Relaxed structures from a DFT study of an adlayer of Me-amd on Ru(10-15)

They can include metastable forms and reference structures, such as a clean host or a free molecule. Learned potentials proposed many of the starting structures, and made any amorphous part.

A slab (C20H45N10Ru100), relaxed in rev-vdW-DF2 with the first 50 atoms held:
175
Lattice="14.2115 0 0 -6.4626 11.9131 0 0 0 25" pbc="T T F"
Ru 7.378 0.919 6
Ru 6.086 3.301 6
Ru 4.793 5.684 6
Ru 3.501 8.067 6
Ru 2.208 10.449 6
Ru 0.273 0.148 6.134
Ru -1.02 2.53 6.134
Ru -2.312 4.913 6.134
Ru -3.605 7.296 6.134
Ru -4.897 9.678 6.134
Ru 4.793 1.058 6.803
Ru 3.501 3.441 6.803
Ru 2.208 5.824 6.803
Ru 0.916 8.206 6.803
Ru -0.377 10.589 6.803
Ru 11.899 0.287 6.937
Ru 10.607 2.67 6.937
Ru 9.314 5.053 6.937
Ru 8.022 7.435 6.937
Ru 6.729 9.818 6.937
Ru 2.208 1.198 7.607
Ru 0.916 3.581 7.607
Ru -0.377 5.963 7.607
Ru -1.669 8.346 7.607
Ru -2.962 10.729 7.607
Ru 9.314 0.427 7.741
Ru 8.022 2.81 7.741
Ru 6.729 5.192 7.741
Ru 5.437 7.575 7.741
Ru 4.144 9.957 7.741
Ru -0.377 1.338 8.411
Ru -1.669 3.72 8.411
Ru -2.962 6.103 8.411
Ru -4.254 8.485 8.411
Ru -5.547 10.868 8.411
Ru 6.729 0.567 8.544
Ru 5.437 2.949 8.544
Ru 4.144 5.332 8.544
Ru 2.852 7.714 8.544
Ru 1.559 10.097 8.544
Ru 11.25 1.477 9.214
Ru 9.957 3.86 9.214
Ru 8.665 6.242 9.214
Ru 7.372 8.625 9.214
Ru 6.08 11.008 9.214
Ru 4.144 0.706 9.348
Ru 2.852 3.089 9.348
Ru 1.559 5.471 9.348
Ru 0.267 7.854 9.348
Ru -1.026 10.237 9.348
Ru 8.669 1.616 10.009
Ru 7.381 4.011 10.023
Ru 6.085 6.382 10.019
Ru 4.792 8.772 10.03
Ru 3.503 11.143 10.026
Ru 1.571 0.856 10.119
Ru 0.27 3.238 10.11
Ru -1.024 5.614 10.111
Ru -2.317 7.994 10.108
Ru -3.604 10.379 10.108
Ru 6.087 1.765 10.774
Ru 4.787 4.14 10.774
Ru 3.508 6.524 10.771
Ru 2.202 8.902 10.805
Ru 0.913 11.297 10.767
Ru 13.173 0.983 10.943
Ru 11.889 3.363 10.94
Ru 9.308 8.13 10.943
Ru 8.006 10.508 10.93
Ru 10.594 5.743 10.953
Ru 3.484 1.891 11.64
Ru 2.192 4.242 11.645
Ru 0.875 6.66 11.617
Ru -0.403 9.038 11.61
Ru -1.699 11.437 11.625
Ru 10.587 1.124 11.721
Ru 9.289 3.483 11.718
Ru 8 5.894 11.744
Ru 6.724 8.267 11.718
Ru 5.424 10.652 11.72
Ru 0.876 2.026 12.33
Ru -0.429 4.423 12.334
Ru -1.682 6.792 12.319
Ru -2.979 9.186 12.311
Ru -4.287 11.578 12.32
Ru 7.962 1.243 12.461
Ru 6.672 3.636 12.472
Ru 5.374 5.948 12.476
Ru 4.127 8.367 12.558
Ru 2.807 10.786 12.568
Ru 11.283 4.555 13.119
Ru 8.76 9.372 13.119
Ru 7.428 11.744 13.079
Ru 12.631 2.266 13.156
Ru 2.832 6.126 13.199
Ru 10.051 7.038 13.16
Ru 0.242 10.959 13.195
Ru 5.502 1.421 13.292
Ru 4.15 3.782 13.306
Ru 1.554 8.507 13.339
H 6.311 9.293 14.521
H 4.947 11.691 14.514
H 8.841 5.128 14.698
N 4.53 8.245 14.669
N 3.005 10.946 14.694
N 10.553 3.939 14.937
N 2.432 7.287 14.936
N 0.909 10.001 14.927
H 1.778 3.77 15.03
H 6.529 7.608 15.018
C 5.882 8.497 15.142
H -1.024 9.254 15.105
N 12.285 2.418 15.189
N 3.744 3.077 15.206
H -2.13 6.273 15.158
N -3.804 7.533 15.177
N 8.971 9.359 15.173
H 7.703 11.025 15.216
N 5.671 1.808 15.317
H 0.505 6.579 15.32
C 4.214 11.473 15.303
H 7.663 1.212 15.403
C 9.247 4.398 15.41
C 3.705 7.544 15.419
H -0.118 1.453 15.521
H 8.527 3.562 15.454
C 2.069 10.49 15.497
C 11.238 3.079 15.703
H 10.463 0.505 15.831
C 2.403 3.237 15.758
C -4.403 8.54 15.824
C -0.243 9.653 15.769
H 1.938 2.25 15.936
C 4.628 2.372 15.931
C 1.449 6.718 15.866
C -2.721 6.846 15.886
C 8.409 10.493 15.889
H 4.662 10.761 16.018
C 6.832 1.401 16.099
C 13.202 1.736 16.097
H 5.905 8.823 16.198
H -5.031 11.227 16.19
H 1.762 5.741 16.259
H -0.655 10.541 16.281
H 9.301 4.88 16.404
H -2.046 7.553 16.395
H 12.772 0.813 16.529
H -0.012 8.885 16.524
H -3.099 6.129 16.638
H 6.652 0.473 16.669
H 2.397 3.792 16.716
H 4.002 5.837 16.655
C 4.092 6.933 16.741
H 1.271 7.39 16.724
H 7.143 2.188 16.81
H 7.819 10.203 16.779
H -0.686 2.391 16.927
H 5.126 7.159 17.015
C 2.269 10.469 16.988
C 10.804 2.868 17.136
H 9.74 2.588 17.172
H 3.106 9.798 17.248
C -4.09 8.796 17.282
C 4.394 2.191 17.412
H -3.24 9.495 17.378
H 2.543 11.469 17.359
H 1.377 10.133 17.526
H 3.502 1.563 17.575
H 11.38 2.083 17.635
H 3.429 7.257 17.558
H 10.907 3.797 17.721
H -3.823 7.873 17.809
H -4.942 9.25 17.802
H 5.24 1.706 17.908
H 4.203 3.155 17.909

A slab (C20H45N10Ru100), relaxed in rev-vdW-DF2 with the first 50 atoms held:
175
Lattice="14.2115 0 0 -6.4626 11.9131 0 0 0 25" pbc="T T F"
Ru 7.378 0.919 6
Ru 6.086 3.301 6
Ru 4.793 5.684 6
Ru 3.501 8.067 6
Ru 2.208 10.449 6
Ru 0.273 0.148 6.134
Ru -1.02 2.53 6.134
Ru -2.312 4.913 6.134
Ru -3.605 7.296 6.134
Ru -4.897 9.678 6.134
Ru 4.793 1.058 6.803
Ru 3.501 3.441 6.803
Ru 2.208 5.824 6.803
Ru 0.916 8.206 6.803
Ru -0.377 10.589 6.803
Ru 11.899 0.287 6.937
Ru 10.607 2.67 6.937
Ru 9.314 5.053 6.937
Ru 8.022 7.435 6.937
Ru 6.729 9.818 6.937
Ru 2.208 1.198 7.607
Ru 0.916 3.581 7.607
Ru -0.377 5.963 7.607
Ru -1.669 8.346 7.607
Ru -2.962 10.729 7.607
Ru 9.314 0.427 7.741
Ru 8.022 2.81 7.741
Ru 6.729 5.192 7.741
Ru 5.437 7.575 7.741
Ru 4.144 9.957 7.741
Ru -0.377 1.338 8.411
Ru -1.669 3.72 8.411
Ru -2.962 6.103 8.411
Ru -4.254 8.485 8.411
Ru -5.547 10.868 8.411
Ru 6.729 0.567 8.544
Ru 5.437 2.949 8.544
Ru 4.144 5.332 8.544
Ru 2.852 7.714 8.544
Ru 1.559 10.097 8.544
Ru 11.25 1.477 9.214
Ru 9.957 3.86 9.214
Ru 8.665 6.242 9.214
Ru 7.372 8.625 9.214
Ru 6.08 11.008 9.214
Ru 4.144 0.706 9.348
Ru 2.852 3.089 9.348
Ru 1.559 5.471 9.348
Ru 0.267 7.854 9.348
Ru -1.026 10.237 9.348
Ru 8.67 1.617 10.009
Ru 7.381 4.01 10.023
Ru 6.086 6.382 10.018
Ru 4.79 8.77 10.031
Ru 3.504 11.143 10.024
Ru 1.571 0.856 10.119
Ru 0.271 3.238 10.11
Ru -1.024 5.615 10.111
Ru -2.318 7.993 10.107
Ru -3.604 10.378 10.108
Ru 6.087 1.764 10.774
Ru 4.788 4.139 10.773
Ru 3.507 6.523 10.777
Ru 2.201 8.902 10.803
Ru 0.915 11.297 10.764
Ru 13.174 0.983 10.943
Ru 11.89 3.363 10.939
Ru 9.308 8.129 10.942
Ru 8.006 10.508 10.929
Ru 10.595 5.743 10.952
Ru 3.484 1.89 11.64
Ru 2.192 4.247 11.649
Ru 0.877 6.658 11.615
Ru -0.407 9.038 11.608
Ru -1.7 11.437 11.626
Ru 10.588 1.125 11.72
Ru 9.29 3.483 11.717
Ru 8 5.894 11.743
Ru 6.722 8.267 11.72
Ru 5.423 10.65 11.72
Ru 0.877 2.025 12.33
Ru -0.429 4.424 12.334
Ru -1.682 6.793 12.32
Ru -2.981 9.185 12.312
Ru -4.288 11.575 12.322
Ru 7.964 1.242 12.459
Ru 6.675 3.636 12.471
Ru 5.385 5.946 12.473
Ru 4.122 8.366 12.56
Ru 2.809 10.786 12.563
Ru 11.284 4.555 13.12
Ru 8.75 9.369 13.117
Ru 7.427 11.742 13.079
Ru 12.633 2.266 13.154
Ru 2.852 6.114 13.218
Ru 10.049 7.038 13.161
Ru 0.243 10.952 13.189
Ru 5.505 1.421 13.291
Ru 4.149 3.779 13.305
Ru 1.536 8.529 13.332
H 4.94 11.763 14.496
H 6.314 9.132 14.606
H 8.859 5.135 14.712
N 4.464 8.196 14.67
N 3.022 10.96 14.685
N 10.564 3.934 14.94
N 2.333 7.279 14.909
N 0.92 10.03 14.936
H 1.766 3.628 14.99
H 6.419 7.403 14.962
H -1.026 9.316 15.137
N 12.297 2.414 15.188
N 3.77 3.08 15.217
H -2.152 6.282 15.177
N -3.834 7.528 15.181
C 5.827 8.321 15.159
N 8.921 9.338 15.171
H 7.621 10.979 15.203
N 5.704 1.821 15.31
H 0.345 6.788 15.295
C 4.253 11.442 15.29
H 7.657 1.106 15.409
H 8.531 3.547 15.414
C 9.253 4.383 15.408
C 3.632 7.428 15.364
H -0.095 1.464 15.517
C 2.094 10.495 15.494
C 11.248 3.07 15.703
C 2.43 3.239 15.775
C 1.314 6.729 15.81
C -4.454 8.524 15.829
C -0.226 9.696 15.791
H 10.519 0.398 15.941
C 4.678 2.404 15.938
C -2.748 6.854 15.899
C 8.32 10.452 15.887
H 4.748 10.657 15.889
C 6.856 1.408 16.098
C 13.223 1.74 16.093
H 2.022 2.268 16.107
H 1.49 5.671 16.052
H 5.865 8.544 16.243
H -5.143 11.195 16.221
H -0.612 10.587 16.316
H 9.293 4.835 16.416
H 5.014 6.198 16.446
H -2.082 7.572 16.407
H 12.802 0.814 16.528
H 0.003 8.918 16.537
H 2.403 3.934 16.635
C 4.077 6.744 16.632
H 7.231 2.231 16.735
H -3.123 6.139 16.654
H 6.626 0.553 16.761
H 1.263 7.302 16.754
H 7.71 10.136 16.755
H -0.67 2.4 16.922
H 3.331 6.032 16.996
C 2.322 10.434 16.98
C 10.812 2.85 17.133
H 9.754 2.547 17.162
H 3.179 9.776 17.203
C -4.165 8.769 17.293
C 4.572 2.295 17.44
H 4.273 7.476 17.434
H -3.308 9.458 17.407
H 2.581 11.429 17.375
H 1.448 10.063 17.523
H 11.401 2.076 17.634
H 10.892 3.78 17.721
H 4.589 1.241 17.761
H 3.663 2.76 17.828
H -3.916 7.841 17.819
H 9.191 9.23 17.8
H 5.436 2.787 17.915

A slab (C20H45N10Ru100), relaxed in rev-vdW-DF2 with the first 50 atoms held:
175
Lattice="14.2115 0 0 -6.4626 11.9131 0 0 0 25" pbc="T T F"
Ru 7.378 0.919 6
Ru 6.086 3.301 6
Ru 4.793 5.684 6
Ru 3.501 8.067 6
Ru 2.208 10.449 6
Ru 0.273 0.148 6.134
Ru -1.02 2.53 6.134
Ru -2.312 4.913 6.134
Ru -3.605 7.296 6.134
Ru -4.897 9.678 6.134
Ru 4.793 1.058 6.803
Ru 3.501 3.441 6.803
Ru 2.208 5.824 6.803
Ru 0.916 8.206 6.803
Ru -0.377 10.589 6.803
Ru 11.899 0.287 6.937
Ru 10.607 2.67 6.937
Ru 9.314 5.053 6.937
Ru 8.022 7.435 6.937
Ru 6.729 9.818 6.937
Ru 2.208 1.198 7.607
Ru 0.916 3.581 7.607
Ru -0.377 5.963 7.607
Ru -1.669 8.346 7.607
Ru -2.962 10.729 7.607
Ru 9.314 0.427 7.741
Ru 8.022 2.81 7.741
Ru 6.729 5.192 7.741
Ru 5.437 7.575 7.741
Ru 4.144 9.957 7.741
Ru -0.377 1.338 8.411
Ru -1.669 3.72 8.411
Ru -2.962 6.103 8.411
Ru -4.254 8.485 8.411
Ru -5.547 10.868 8.411
Ru 6.729 0.567 8.544
Ru 5.437 2.949 8.544
Ru 4.144 5.332 8.544
Ru 2.852 7.714 8.544
Ru 1.559 10.097 8.544
Ru 11.25 1.477 9.214
Ru 9.957 3.86 9.214
Ru 8.665 6.242 9.214
Ru 7.372 8.625 9.214
Ru 6.08 11.008 9.214
Ru 4.144 0.706 9.348
Ru 2.852 3.089 9.348
Ru 1.559 5.471 9.348
Ru 0.267 7.854 9.348
Ru -1.026 10.237 9.348
Ru 8.67 1.617 10.009
Ru 7.381 4.01 10.023
Ru 6.086 6.382 10.019
Ru 4.79 8.771 10.03
Ru 3.504 11.143 10.025
Ru 1.571 0.856 10.119
Ru 0.271 3.238 10.11
Ru -1.024 5.615 10.111
Ru -2.318 7.994 10.107
Ru -3.604 10.379 10.108
Ru 6.086 1.764 10.774
Ru 4.788 4.139 10.773
Ru 3.507 6.524 10.775
Ru 2.201 8.902 10.803
Ru 0.914 11.297 10.765
Ru 13.174 0.983 10.943
Ru 11.89 3.363 10.939
Ru 9.308 8.13 10.942
Ru 8.006 10.508 10.93
Ru 10.595 5.743 10.953
Ru 3.484 1.89 11.64
Ru 2.192 4.246 11.648
Ru 0.877 6.659 11.616
Ru -0.406 9.039 11.608
Ru -1.699 11.437 11.626
Ru 10.587 1.125 11.721
Ru 9.29 3.483 11.718
Ru 8 5.894 11.743
Ru 6.723 8.267 11.719
Ru 5.423 10.651 11.72
Ru 0.877 2.026 12.331
Ru -0.429 4.424 12.334
Ru -1.682 6.793 12.32
Ru -2.981 9.186 12.312
Ru -4.288 11.576 12.321
Ru 7.963 1.242 12.46
Ru 6.674 3.635 12.471
Ru 5.38 5.946 12.474
Ru 4.124 8.366 12.557
Ru 2.807 10.786 12.565
Ru 11.284 4.555 13.12
Ru 8.754 9.37 13.118
Ru 7.427 11.743 13.079
Ru 12.632 2.266 13.155
Ru 2.845 6.118 13.213
Ru 10.05 7.038 13.161
Ru 0.242 10.955 13.191
Ru 5.503 1.421 13.292
Ru 4.151 3.78 13.303
Ru 1.543 8.52 13.334
H 4.953 11.704 14.501
H 6.321 9.185 14.587
H 8.851 5.133 14.707
N 4.489 8.218 14.666
N 3.015 10.951 14.689
N 10.559 3.937 14.939
N 2.369 7.287 14.922
N 0.912 10.021 14.933
H 1.794 3.762 15.036
H 6.455 7.463 14.971
H -1.024 9.282 15.124
N 12.29 2.415 15.188
N 3.76 3.075 15.207
H -2.143 6.281 15.171
N -3.823 7.53 15.18
C 5.848 8.374 15.153
N 8.938 9.345 15.173
H 7.651 10.997 15.209
N 5.687 1.807 15.315
H 0.39 6.766 15.318
C 4.241 11.441 15.296
H 7.681 1.212 15.391
H 8.529 3.555 15.435
C 9.25 4.391 15.41
C 3.662 7.47 15.381
H -0.106 1.46 15.519
C 2.081 10.495 15.495
C 11.242 3.072 15.702
C 2.433 3.266 15.779
C 1.358 6.747 15.838
C -4.437 8.528 15.828
C -0.238 9.683 15.781
H 10.51 0.438 15.888
C 4.65 2.38 15.932
C -2.739 6.852 15.895
C 8.35 10.465 15.89
H 1.966 2.294 16.021
H 4.706 10.684 15.951
C 6.855 1.41 16.091
C 13.213 1.737 16.095
H 1.557 5.704 16.121
H 5.883 8.616 16.233
H -5.106 11.203 16.217
H -0.644 10.576 16.288
H 9.298 4.857 16.412
H -2.071 7.566 16.406
H 12.788 0.811 16.526
H 5.051 6.266 16.481
H -0.006 8.92 16.541
H -3.115 6.135 16.648
H 6.68 0.488 16.674
H 2.451 3.872 16.705
C 4.115 6.816 16.662
H 7.171 2.204 16.791
H 1.289 7.353 16.76
H 7.743 10.156 16.762
H -0.681 2.394 16.926
H 3.372 6.112 17.048
C 2.296 10.453 16.984
C 10.804 2.853 17.133
H 9.744 2.557 17.161
H 3.123 9.764 17.226
C -4.143 8.774 17.292
C 4.434 2.225 17.418
H 4.319 7.565 17.447
H -3.285 9.462 17.402
H 2.592 11.443 17.364
H 1.404 10.127 17.528
H 3.53 1.622 17.603
H 11.39 2.076 17.633
H 10.89 3.782 17.721
H -3.893 7.845 17.817
H -4.996 9.235 17.801
H 5.275 1.727 17.91
H 4.273 3.201 17.902

A slab (C24H54N12Ru100), relaxed in rev-vdW-DF2 with the first 50 atoms held:
190
Lattice="14.2115 0 0 -6.4626 11.9131 0 0 0 25" pbc="T T F"
Ru 7.378 0.919 6
Ru 6.086 3.301 6
Ru 4.793 5.684 6
Ru 3.501 8.067 6
Ru 2.208 10.449 6
Ru 0.273 0.148 6.134
Ru -1.02 2.53 6.134
Ru -2.312 4.913 6.134
Ru -3.605 7.296 6.134
Ru -4.897 9.678 6.134
Ru 4.793 1.058 6.803
Ru 3.501 3.441 6.803
Ru 2.208 5.824 6.803
Ru 0.916 8.206 6.803
Ru -0.377 10.589 6.803
Ru 11.899 0.287 6.937
Ru 10.607 2.67 6.937
Ru 9.314 5.053 6.937
Ru 8.022 7.435 6.937
Ru 6.729 9.818 6.937
Ru 2.208 1.198 7.607
Ru 0.916 3.581 7.607
Ru -0.377 5.963 7.607
Ru -1.669 8.346 7.607
Ru -2.962 10.729 7.607
Ru 9.314 0.427 7.741
Ru 8.022 2.81 7.741
Ru 6.729 5.192 7.741
Ru 5.437 7.575 7.741
Ru 4.144 9.957 7.741
Ru -0.377 1.338 8.411
Ru -1.669 3.72 8.411
Ru -2.962 6.103 8.411
Ru -4.254 8.485 8.411
Ru -5.547 10.868 8.411
Ru 6.729 0.567 8.544
Ru 5.437 2.949 8.544
Ru 4.144 5.332 8.544
Ru 2.852 7.714 8.544
Ru 1.559 10.097 8.544
Ru 11.25 1.477 9.214
Ru 9.957 3.86 9.214
Ru 8.665 6.242 9.214
Ru 7.372 8.625 9.214
Ru 6.08 11.008 9.214
Ru 4.144 0.706 9.348
Ru 2.852 3.089 9.348
Ru 1.559 5.471 9.348
Ru 0.267 7.854 9.348
Ru -1.026 10.237 9.348
Ru 8.67 1.61 10.005
Ru 7.388 4.011 10.015
Ru 6.088 6.391 10.008
Ru 4.791 8.775 10.017
Ru 3.498 11.139 10.027
Ru 1.572 0.858 10.137
Ru 0.27 3.233 10.119
Ru -1.025 5.611 10.117
Ru -2.319 7.997 10.116
Ru -3.602 10.385 10.123
Ru 6.094 1.762 10.769
Ru 4.795 4.139 10.78
Ru 3.505 6.523 10.761
Ru 2.201 8.902 10.802
Ru 0.909 11.297 10.771
Ru 13.173 0.99 10.935
Ru 11.887 3.358 10.932
Ru 10.6 5.742 10.945
Ru 9.309 8.13 10.932
Ru 8.012 10.508 10.928
Ru 3.503 1.903 11.633
Ru 2.197 4.248 11.628
Ru 0.878 6.639 11.617
Ru -0.409 9.028 11.611
Ru -1.695 11.445 11.627
Ru 10.587 1.121 11.724
Ru 9.287 3.483 11.715
Ru 8.009 5.898 11.731
Ru 6.723 8.262 11.728
Ru 5.412 10.65 11.738
Ru -0.453 4.419 12.334
Ru -1.69 6.785 12.329
Ru -2.989 9.165 12.314
Ru 0.882 2.017 12.394
Ru 6.723 3.639 12.443
Ru 5.407 6.017 12.439
Ru -4.294 11.574 12.383
Ru 7.968 1.243 12.46
Ru 4.121 8.382 12.547
Ru 2.779 10.781 12.581
Ru 11.259 4.545 13.12
Ru 8.685 9.314 13.123
Ru 7.308 11.684 13.08
Ru 12.559 2.235 13.155
Ru 2.823 6.148 13.188
Ru 10.04 7.021 13.153
Ru 0.219 10.965 13.202
Ru 5.494 1.461 13.277
Ru 4.235 3.821 13.261
Ru 1.543 8.457 13.314
N 2.627 0.093 14.398
N 1.512 2.132 14.407
H 6.122 9.697 14.368
H 8.74 5.052 14.636
N 4.473 8.464 14.631
H -3.033 10.081 14.569
H 0.34 3.85 14.669
N 2.812 10.943 14.741
H 4.737 11.745 14.698
N 10.476 3.907 14.918
H 5.179 6.121 14.872
N 0.823 9.786 14.877
C 2.291 1.229 15.016
H 2.076 4.086 14.964
N 2.552 7.247 15.006
H -1.008 8.812 14.992
H -1.899 11.38 14.953
H 9.918 0.97 15.093
C 1.236 3.377 15.107
N 5.097 4.056 15.141
C -2.952 11.065 15.062
N 12.184 2.361 15.201
H -2.146 6.314 15.218
N -3.918 7.426 15.193
C 5.658 9.094 15.162
N 8.821 9.229 15.195
N 5.764 1.851 15.322
H 7.698 10.993 15.284
C 3.803 11.851 15.27
H 8.448 3.462 15.36
C 9.143 4.324 15.352
H 0.796 6.194 15.421
C 3.657 7.907 15.497
H 6.404 8.339 15.473
C 1.89 10.41 15.511
H 0.116 11.896 15.549
H -0.313 1.247 15.575
C 11.14 3.039 15.696
C 5.278 5.389 15.688
C -0.275 9.246 15.686
C 5.602 3.058 15.867
C -2.846 6.761 15.938
C 9.589 8.35 15.858
C 1.688 6.547 15.959
H 5.429 9.753 16.017
C 8.227 10.307 15.973
C 13.007 1.58 16.12
H 6.278 5.533 16.138
H -3.185 10.914 16.132
C 6.411 0.869 16.162
H 1.047 3.245 16.186
H -0.774 10.031 16.279
H 4.009 11.714 16.345
C 2.749 1.513 16.433
H 9.147 4.794 16.356
H 4.51 5.612 16.446
H 2.196 5.671 16.4
H 0.051 8.457 16.377
H 12.489 0.683 16.504
H 7.395 1.214 16.534
H 3.123 2.543 16.509
H -5.23 10.909 16.507
H -3.216 5.943 16.582
H -2.289 7.471 16.573
H 7.486 9.959 16.714
H 3.55 0.843 16.752
H 1.355 7.19 16.791
H 5.797 0.577 17.041
H -0.864 2.179 16.985
C 3.977 7.964 16.974
C 1.874 10.444 17.017
H 1.908 1.412 17.142
H 9.622 2.468 17.117
C 10.663 2.829 17.117
H 4.993 7.583 17.154
C 5.983 3.294 17.316
H 3.978 9 17.339
H 7.063 3.493 17.423
C -4.535 8.425 17.367
H 1.766 9.425 17.413
H 2.776 10.89 17.445
H 1.009 11.009 17.392
H 3.28 7.384 17.585
H 11.27 2.1 17.661
H 10.673 3.776 17.681
H 5.444 4.149 17.738
H -3.782 9.166 17.693
H 9.954 7.458 17.801
H 8.716 8.731 17.801
H 5.753 2.414 17.928

A slab (C24H54N12Ru100), relaxed in rev-vdW-DF2 with the first 50 atoms held:
190
Lattice="14.2115 0 0 -6.4626 11.9131 0 0 0 25" pbc="T T F"
Ru 7.378 0.919 6
Ru 6.086 3.301 6
Ru 4.793 5.684 6
Ru 3.501 8.067 6
Ru 2.208 10.449 6
Ru 0.273 0.148 6.134
Ru -1.02 2.53 6.134
Ru -2.312 4.913 6.134
Ru -3.605 7.296 6.134
Ru -4.897 9.678 6.134
Ru 4.793 1.058 6.803
Ru 3.501 3.441 6.803
Ru 2.208 5.824 6.803
Ru 0.916 8.206 6.803
Ru -0.377 10.589 6.803
Ru 11.899 0.287 6.937
Ru 10.607 2.67 6.937
Ru 9.314 5.053 6.937
Ru 8.022 7.435 6.937
Ru 6.729 9.818 6.937
Ru 2.208 1.198 7.607
Ru 0.916 3.581 7.607
Ru -0.377 5.963 7.607
Ru -1.669 8.346 7.607
Ru -2.962 10.729 7.607
Ru 9.314 0.427 7.741
Ru 8.022 2.81 7.741
Ru 6.729 5.192 7.741
Ru 5.437 7.575 7.741
Ru 4.144 9.957 7.741
Ru -0.377 1.338 8.411
Ru -1.669 3.72 8.411
Ru -2.962 6.103 8.411
Ru -4.254 8.485 8.411
Ru -5.547 10.868 8.411
Ru 6.729 0.567 8.544
Ru 5.437 2.949 8.544
Ru 4.144 5.332 8.544
Ru 2.852 7.714 8.544
Ru 1.559 10.097 8.544
Ru 11.25 1.477 9.214
Ru 9.957 3.86 9.214
Ru 8.665 6.242 9.214
Ru 7.372 8.625 9.214
Ru 6.08 11.008 9.214
Ru 4.144 0.706 9.348
Ru 2.852 3.089 9.348
Ru 1.559 5.471 9.348
Ru 0.267 7.854 9.348
Ru -1.026 10.237 9.348
Ru 8.67 1.613 10.011
Ru 7.39 4.008 10.027
Ru 6.094 6.394 9.998
Ru 4.786 8.773 10.021
Ru 3.502 11.141 10.02
Ru 1.573 0.854 10.133
Ru 0.271 3.228 10.115
Ru -1.022 5.612 10.114
Ru -2.318 7.995 10.116
Ru -3.601 10.382 10.12
Ru 6.097 1.764 10.778
Ru 4.791 4.131 10.776
Ru 3.495 6.531 10.77
Ru 2.198 8.904 10.802
Ru 0.911 11.3 10.77
Ru 13.175 0.988 10.936
Ru 11.889 3.358 10.933
Ru 10.604 5.739 10.946
Ru 9.308 8.126 10.934
Ru 8.013 10.505 10.922
Ru 3.5 1.895 11.619
Ru 2.188 4.248 11.623
Ru 0.886 6.637 11.612
Ru -0.411 9.031 11.613
Ru -1.695 11.435 11.629
Ru 10.593 1.124 11.72
Ru 9.3 3.482 11.718
Ru 8.026 5.903 11.713
Ru 6.721 8.265 11.727
Ru 5.411 10.645 11.743
Ru -0.438 4.419 12.325
Ru -1.684 6.784 12.328
Ru -2.989 9.161 12.315
Ru 0.893 2.006 12.391
Ru 5.384 6.042 12.422
Ru -4.29 11.561 12.375
Ru 7.972 1.245 12.461
Ru 6.695 3.65 12.506
Ru 4.095 8.382 12.566
Ru 2.794 10.793 12.561
Ru 11.29 4.546 13.124
Ru 8.668 9.304 13.12
Ru 7.307 11.671 13.077
Ru 12.588 2.237 13.154
Ru 4.227 3.845 13.224
Ru 2.842 6.114 13.197
Ru 10.043 7.019 13.154
Ru 0.236 10.939 13.204
Ru 5.498 1.428 13.281
Ru 1.51 8.511 13.318
H 6.392 6.208 14.216
N 2.642 0.05 14.391
N 1.553 2.103 14.396
H 5.941 9.655 14.529
H 4.875 11.82 14.549
H 0.453 3.866 14.648
N 5.898 4.168 14.636
H 8.843 4.957 14.644
H -3.02 10.032 14.552
N 4.34 8.355 14.702
N 2.95 11.023 14.67
H 2.197 4.039 14.929
N 2.353 7.198 14.946
N 0.947 9.911 14.944
C 2.326 1.194 15.003
N 10.618 3.913 14.959
H -1.895 11.325 14.982
C 1.328 3.359 15.085
C 6.129 5.545 15.081
C -2.952 11.011 15.062
H 10.105 1.01 15.159
N 12.325 2.371 15.224
H -2.122 6.377 15.207
N -3.929 7.43 15.194
H -0.821 8.847 15.184
N 8.769 9.198 15.19
C 3.989 11.877 15.198
N 5.942 1.948 15.273
H 0.534 6.221 15.259
C 5.521 8.965 15.273
H 7.574 10.912 15.263
C 9.286 4.302 15.404
H 8.632 3.414 15.492
C 3.505 7.719 15.496
H 6.307 8.219 15.493
C 2.05 10.538 15.496
H -0.215 1.184 15.557
C 5.97 3.225 15.618
H 5.254 5.969 15.589
C 11.306 3.065 15.739
H 7.017 5.629 15.733
H 6.56 0.054 15.784
C 1.43 6.488 15.837
C -0.105 9.387 15.819
C -2.817 6.822 15.932
C 9.556 8.34 15.857
C 8.145 10.265 15.957
C 13.143 1.569 16.126
H -3.214 10.841 16.122
H 1.146 3.246 16.168
H 1.878 5.564 16.234
H 5.294 9.533 16.192
H 4.277 11.622 16.23
C 6.331 0.991 16.293
H -0.65 10.188 16.348
C 2.808 1.491 16.408
H 3.315 2.467 16.434
H 9.292 4.844 16.371
H 12.595 0.708 16.549
H -2.269 7.572 16.53
H -5.327 10.909 16.464
H -3.142 6.014 16.611
H 0.278 8.69 16.577
H 1.121 7.098 16.701
H 7.43 9.903 16.718
H 3.507 0.738 16.773
H 7.235 1.322 16.834
H 5.54 0.802 17.044
H -0.668 2.165 16.967
C 3.755 7.491 16.967
C 2.195 10.687 16.991
H 1.96 1.54 17.112
C 6.081 3.636 17.068
H 9.854 2.457 17.214
C 10.867 2.892 17.177
H 5.549 4.578 17.25
H 3.681 6.415 17.194
H 4.745 7.838 17.28
H 3.127 10.218 17.342
H 2.254 11.748 17.275
H 7.131 3.791 17.37
C -4.567 8.424 17.366
H 1.358 10.238 17.536
H 2.996 7.989 17.589
H 11.533 2.237 17.745
H 5.656 2.869 17.726
H 10.814 3.864 17.692
H -3.846 9.197 17.688
H 9.962 7.471 17.803
H 8.672 8.692 17.8
